Relaxed surfaces of Hg3CaAs6O18Br2 (P-1)

Miller indices refer to the conventional cell with roughly a = 4.9 Å, b = 8.4 Å, c = 19.1 Å, alpha = 84.9°, beta = 90.0°, gamma = 90.0°. A slab's termination, or an adsorbate's site, needn't be the most stable one. Unless it was free, the lattice is the bulk crystal's, which may come from another functional.

A (001) slab (12 As, 4 Br, 2 Ca, 6 Hg and 36 O atoms), relaxed in r2SCAN+rVV10 with the first 32 atoms held:
60
Lattice="4.8564 0 0 0.002 8.4107 0 0 0 32.8199" pbc="T T F"
O 2.758 1.184 12.412
O 0.337 2.206 12.382
O 3.109 3.774 12.433
O 0.339 5.378 12.425
O 0.669 8.008 12.41
O 2.755 6.39 12.465
Ca 1.247 3.77 13.898
Hg 3.691 8.009 13.901
O 4.611 1.19 15.372
O 2.169 2.208 15.394
O 4.282 3.781 15.403
O 2.169 5.349 15.395
O 4.611 6.378 15.373
O 1.844 7.986 15.366
As 1.264 0.975 16.402
As 3.677 2.382 16.418
As 3.679 5.186 16.418
As 1.264 6.582 16.402
O 2.772 1.149 17.426
O 0.33 2.167 17.448
O 0.333 5.389 17.447
O 2.774 6.418 17.425
O 0.661 7.986 17.417
O 3.1 3.782 17.454
Hg 1.252 3.758 18.919
Ca 3.696 7.998 18.922
O 4.604 1.151 20.438
O 2.183 2.173 20.408
O 4.274 3.759 20.41
O 2.188 5.377 20.355
O 4.605 6.39 20.395
O 1.834 7.994 20.387
Br 0.734 3.029 6.836
Br 0.033 7.504 7.047
Hg 1.414 4.153 8.827
Hg 3.347 7.953 8.843
O 4.601 1.163 10.348
O 2.182 2.197 10.341
O 4.256 3.809 10.357
O 2.169 5.399 10.383
O 4.595 6.401 10.401
O 1.853 7.989 10.367
As 3.687 2.38 11.348
As 1.247 1.026 11.366
As 3.704 5.172 11.419
As 1.228 6.602 11.433
As 3.716 5.165 21.387
As 1.24 6.595 21.401
As 1.254 0.977 21.471
As 3.695 2.331 21.454
O 0.348 5.367 22.419
O 2.774 6.368 22.437
O 2.759 1.16 22.479
O 0.341 2.194 22.472
O 3.091 3.779 22.453
O 0.687 7.959 22.463
Hg 1.596 3.815 23.977
Hg 3.529 7.614 23.993
Br 0.054 4.263 25.773
Br 4.208 0.328 25.984
